Relaxed structures: P43212 ZnP2(001) on Fd-3m Si(110)

5 cells of ZnP2(001) on 6 of Si(110), with [2-10] along [001]; the film is strained by +2.3% and −3.5% in the plane and +0.6% along its normal. The learned potential PET-MAD placed the film on the substrate, for up to three pairs of terminations. DFT then relaxed up to 6 Å on each side of the interface, with the rest of the substrate held and the rest of the film rigid, and the same atoms of each slab alone.

The interface (12 H, 80 P, 144 Si and 40 Zn atoms), relaxed in r2SCAN+rVV10:
276
Lattice="0 10.862 0 -11.5209 0 0 0 0 56" pbc="T T F"
H -11.513 2.223 7.589
H -7.673 2.223 7.589
H -3.832 2.223 7.589
H -9.589 4.58 7.589
H -5.749 4.58 7.589
H -1.909 4.58 7.589
H -11.513 7.654 7.589
H -7.673 7.654 7.589
H -3.832 7.654 7.589
H -9.589 10.011 7.589
H -5.749 10.011 7.589
H -1.909 10.011 7.589
Si -9.593 0.02 8.805
Si -5.753 0.02 8.805
Si -1.913 0.02 8.805
Si -11.513 1.355 8.806
Si -7.672 1.355 8.806
Si -3.832 1.355 8.806
Si -9.593 5.451 8.805
Si -5.753 5.451 8.805
Si -1.913 5.451 8.805
Si -11.513 6.786 8.806
Si -7.672 6.786 8.806
Si -3.832 6.786 8.806
Si -11.515 2.723 10.705
Si -7.675 2.723 10.705
Si -3.834 2.723 10.705
Si -9.594 4.077 10.704
Si -5.754 4.077 10.704
Si -1.914 4.077 10.704
Si -11.515 8.154 10.705
Si -7.675 8.154 10.705
Si -3.834 8.154 10.705
Si -9.594 9.508 10.704
Si -5.754 9.508 10.704
Si -1.914 9.508 10.704
Si -9.599 0.004 12.619
Si -5.758 0.004 12.619
Si -1.918 0.004 12.619
Si -11.517 1.359 12.618
Si -7.677 1.359 12.618
Si -3.836 1.359 12.618
Si -9.599 5.435 12.619
Si -5.758 5.435 12.619
Si -1.918 5.435 12.619
Si -11.517 6.79 12.618
Si -7.677 6.79 12.618
Si -3.836 6.79 12.618
Si -7.681 2.716 14.532
Si -3.84 2.716 14.532
Si 0 2.716 14.532
Si -9.601 4.073 14.532
Si -5.76 4.073 14.532
Si -1.92 4.073 14.532
Si -7.681 8.146 14.532
Si -3.84 8.146 14.532
Si 0 8.146 14.532
Si -9.601 9.504 14.532
Si -5.76 9.504 14.532
Si -1.92 9.504 14.532
Si -9.601 0 16.453
Si -5.76 0 16.453
Si -1.92 0 16.453
Si -7.681 1.358 16.453
Si -3.84 1.358 16.453
Si 0 1.358 16.453
Si -9.601 5.431 16.453
Si -5.76 5.431 16.453
Si -1.92 5.431 16.453
Si -7.681 6.789 16.453
Si -3.84 6.789 16.453
Si 0 6.789 16.453
Si -7.681 2.716 18.373
Si -3.84 2.716 18.373
Si 0 2.716 18.373
Si -9.601 4.073 18.373
Si -5.76 4.073 18.373
Si -1.92 4.073 18.373
Si -7.681 8.146 18.373
Si -3.84 8.146 18.373
Si 0 8.146 18.373
Si -9.601 9.504 18.373
Si -5.76 9.504 18.373
Si -1.92 9.504 18.373
Si -9.601 0 20.293
Si -5.76 0 20.293
Si -1.92 0 20.293
Si -7.681 1.358 20.293
Si -3.84 1.358 20.293
Si 0 1.358 20.293
Si -9.601 5.431 20.293
Si -5.76 5.431 20.293
Si -1.92 5.431 20.293
Si -7.681 6.789 20.293
Si -3.84 6.789 20.293
Si 0 6.789 20.293
Si -7.681 2.716 22.213
Si -3.84 2.716 22.213
Si 0 2.716 22.213
Si -9.601 4.073 22.213
Si -5.76 4.073 22.213
Si -1.92 4.073 22.213
Si -7.681 8.146 22.213
Si -3.84 8.146 22.213
Si 0 8.146 22.213
Si -9.601 9.504 22.213
Si -5.76 9.504 22.213
Si -1.92 9.504 22.213
Si -9.601 0 24.133
Si -5.76 0 24.133
Si -1.92 0 24.133
Si -7.681 1.358 24.133
Si -3.84 1.358 24.133
Si 0 1.358 24.133
Si -9.601 5.431 24.133
Si -5.76 5.431 24.133
Si -1.92 5.431 24.133
Si -7.681 6.789 24.133
Si -3.84 6.789 24.133
Si 0 6.789 24.133
Si -3.818 2.68 26.035
Si -9.584 4.045 26.049
Si -5.699 4.059 26.024
Si -7.688 8.203 25.976
Si -9.636 9.506 26.033
Si -11.501 2.711 26.066
Si -7.628 2.696 26.112
Si -1.91 4.072 26.112
Si -3.861 8.16 26.066
Si -0.052 8.165 26.06
Si -5.77 9.526 26.084
Si -1.953 9.524 26.056
Si -9.615 5.627 27.808
Si -7.604 6.763 27.766
Si -3.897 1.318 27.939
Si -5.706 5.436 27.897
Si -1.897 0.067 27.95
Si -11.487 1.339 27.975
Si -7.641 1.267 28.043
Si -0.074 6.829 28.009
Si -3.8 6.895 28.043
Si -9.565 10.817 27.966
Si -1.998 5.446 28.073
Si -5.74 10.725 28.138
Si -9.837 3.992 29.359
Si -0.283 2.905 29.693
Si -4.177 2.642 29.808
Si -7.856 2.834 29.788
Si -7.575 7.73 29.825
Si -9.258 9.414 29.799
Si -5.958 4.224 29.867
Si -11.251 8.245 29.872
Si -1.659 9.709 29.919
Si -2.327 4.088 29.995
Si -5.627 9.107 29.971
Si -3.484 8.133 30.102
Zn -6.791 5.939 31.381
Zn -3.955 1.352 31.743
P -1.752 0.368 31.843
Zn -10.789 3.435 31.812
P -3.56 4.958 31.894
Zn -8.686 10.16 31.901
P -11.104 7.272 32.022
Zn -1.989 7.772 32.026
P -8.523 2.773 32.052
P -6.368 9.521 32.102
P -0.534 1.922 33.045
P -7.457 4.353 33.111
P -10.956 5.375 33.077
P -6.351 7.57 33.123
P -3.932 3.208 33.184
P -9.829 8.621 33.25
P -5.126 0.025 33.251
P -1.823 9.674 33.344
P -8.61 1.053 33.355
P -2.8 6.225 33.462
P -5.836 3.464 34.291
P -10.554 1.135 34.406
P -8.226 7.628 34.353
Zn -2.035 3.102 34.548
P -1.155 5.303 34.495
Zn -9.028 5.407 34.513
P -3.69 9.802 34.477
Zn -6.619 1.237 34.634
Zn -4.471 7.554 34.564
Zn -11.343 9.774 34.628
Zn -5.644 4.37 36.445
Zn -7.949 8.707 36.431
Zn -3.35 0.008 36.497
Zn -10.272 2.206 36.474
Zn -1.021 6.51 36.479
P -7.142 0.085 36.61
P -2.543 2.206 36.633
P -9.462 4.418 36.602
P -4.858 6.577 36.638
P -0.252 8.731 36.642
P -0.712 2.138 37.789
P -7.625 4.31 37.789
P -3.017 6.482 37.789
P -9.929 8.655 37.789
P -5.321 10.827 37.789
P -8.694 1.064 37.858
P -4.086 3.237 37.858
P -10.999 5.409 37.858
P -6.39 7.582 37.858
P -1.782 9.754 37.858
P -0.774 0.356 39.064
P -7.686 2.529 39.064
P -3.078 4.701 39.064
P -9.99 6.873 39.064
P -5.382 9.046 39.064
Zn -5.386 1.818 39.226
Zn -0.778 3.99 39.226
Zn -7.691 6.163 39.226
Zn -3.082 8.335 39.226
Zn -9.995 10.507 39.226
Zn -1.97 0.612 41.056
Zn -8.882 2.784 41.056
Zn -4.274 4.956 41.056
Zn -11.187 7.129 41.056
Zn -6.578 9.301 41.056
P -4.266 1.322 41.23
P -11.178 3.495 41.23
P -6.57 5.667 41.23
P -1.962 7.839 41.23
P -8.874 10.012 41.23
P -8.742 0.919 42.465
P -0.74 2.028 42.462
P -4.133 3.092 42.465
P -7.653 4.201 42.462
P -11.046 5.264 42.465
P -3.045 6.373 42.462
P -6.438 7.436 42.465
P -9.957 8.546 42.462
P -1.829 9.609 42.465
P -5.349 10.718 42.462
P -6.867 0.838 43.657
P -2.259 3.01 43.657
P -9.171 5.183 43.657
P -4.563 7.355 43.657
P -11.475 9.527 43.657
Zn -10.692 0.885 43.824
Zn -6.084 3.057 43.824
Zn -1.475 5.23 43.824
Zn -8.388 7.402 43.824
Zn -3.78 9.574 43.824
Zn -2.559 1.95 45.705
Zn -9.472 4.122 45.705
Zn -4.864 6.294 45.705
Zn -0.255 8.467 45.705
Zn -7.168 10.639 45.705
P -10.252 1.92 45.849
P -5.644 4.093 45.849
P -1.035 6.265 45.849
P -7.948 8.437 45.849
P -3.34 10.61 45.849
P -0.57 2.028 46.996
P -7.482 4.2 46.996
P -2.874 6.373 46.996
P -9.787 8.545 46.996
P -5.178 10.717 46.996
P -8.775 0.841 47.116
P -4.167 3.013 47.116
P -11.08 5.186 47.116
P -6.471 7.358 47.116
P -1.863 9.53 47.116
Zn -7.162 2.17 48.044
Zn -2.553 4.342 48.044
Zn -9.466 6.514 48.044
Zn -4.857 8.687 48.044
Zn -0.249 10.859 48.044
P -4.963 1.508 48.454
P -0.354 3.68 48.454
P -7.267 5.853 48.454
P -2.658 8.025 48.454
P -9.571 10.197 48.454

The strained slab of P43212 ZnP2(001) alone (80 P and 40 Zn atoms), relaxed in r2SCAN+rVV10:
120
Lattice="0 10.862 0 -11.5209 0 0 0 0 30.24" pbc="T T F"
P -1.424 0.571 6.786
P -8.337 2.743 6.786
P -3.728 4.915 6.786
P -10.641 7.088 6.786
P -6.033 9.26 6.786
Zn -3.601 1.31 7.193
Zn -10.514 3.482 7.193
Zn -5.905 5.655 7.193
Zn -1.297 7.827 7.193
Zn -8.209 10 7.193
P -8.628 1.139 8.208
P -0.547 2.074 8.166
P -4.02 3.312 8.208
P -7.46 4.246 8.165
P -10.932 5.484 8.208
P -2.852 6.418 8.166
P -6.324 7.657 8.208
P -9.764 8.591 8.165
P -1.716 9.829 8.208
P -5.156 10.763 8.166
P -10.518 1.151 9.386
P -5.91 3.324 9.386
P -1.301 5.496 9.386
P -8.213 7.669 9.386
P -3.605 9.841 9.386
Zn -6.673 1.095 9.552
Zn -2.064 3.268 9.552
Zn -8.977 5.44 9.552
Zn -4.369 7.612 9.552
Zn -11.281 9.785 9.552
Zn -3.325 0.037 11.441
Zn -10.238 2.21 11.441
Zn -5.629 4.382 11.441
Zn -1.021 6.555 11.441
Zn -7.934 8.727 11.441
P -7.132 0.077 11.594
P -2.524 2.25 11.594
P -9.436 4.422 11.594
P -4.828 6.594 11.594
P -0.22 8.767 11.594
P -8.672 1.085 12.826
P -0.69 2.158 12.758
P -4.063 3.257 12.826
P -7.602 4.33 12.758
P -10.976 5.43 12.826
P -2.994 6.503 12.758
P -6.368 7.602 12.826
P -9.906 8.675 12.758
P -1.759 9.774 12.826
P -5.298 10.848 12.758
P -0.751 0.377 14.033
P -7.663 2.549 14.033
P -3.055 4.721 14.033
P -9.968 6.894 14.033
P -5.359 9.066 14.033
Zn -5.364 1.838 14.195
Zn -0.755 4.011 14.195
Zn -7.668 6.183 14.195
Zn -3.059 8.355 14.195
Zn -9.972 10.528 14.195
Zn -1.947 0.632 16.025
Zn -8.86 2.804 16.025
Zn -4.251 4.977 16.025
Zn -11.164 7.149 16.025
Zn -6.555 9.322 16.025
P -4.243 1.343 16.198
P -11.156 3.515 16.198
P -6.548 5.688 16.198
P -1.939 7.86 16.198
P -8.852 10.032 16.198
P -8.719 0.94 17.434
P -0.718 2.049 17.431
P -4.111 3.112 17.434
P -7.63 4.221 17.431
P -11.023 5.285 17.434
P -3.022 6.394 17.431
P -6.415 7.457 17.434
P -9.934 8.566 17.431
P -1.806 9.629 17.434
P -5.326 10.739 17.431
P -6.844 0.858 18.625
P -2.236 3.031 18.625
P -9.149 5.203 18.625
P -4.54 7.375 18.625
P -11.453 9.548 18.625
Zn -10.669 0.905 18.793
Zn -6.061 3.078 18.793
Zn -1.453 5.25 18.793
Zn -8.365 7.423 18.793
Zn -3.757 9.595 18.793
Zn -2.537 1.97 20.674
Zn -9.449 4.142 20.674
Zn -4.841 6.315 20.674
Zn -0.232 8.487 20.674
Zn -7.145 10.66 20.674
P -10.229 1.941 20.818
P -5.621 4.113 20.818
P -1.013 6.285 20.818
P -7.925 8.458 20.818
P -3.317 10.63 20.818
P -0.547 2.048 21.965
P -7.46 4.221 21.965
P -2.851 6.393 21.965
P -9.764 8.566 21.965
P -5.155 10.738 21.965
P -8.753 0.861 22.084
P -4.144 3.034 22.084
P -11.057 5.206 22.084
P -6.449 7.379 22.084
P -1.84 9.551 22.084
Zn -0.226 0.018 23.012
Zn -7.139 2.19 23.012
Zn -2.531 4.363 23.012
Zn -9.443 6.535 23.012
Zn -4.835 8.707 23.012
P -4.94 1.528 23.423
P -0.332 3.701 23.423
P -7.244 5.873 23.423
P -2.636 8.046 23.423
P -9.548 10.218 23.423
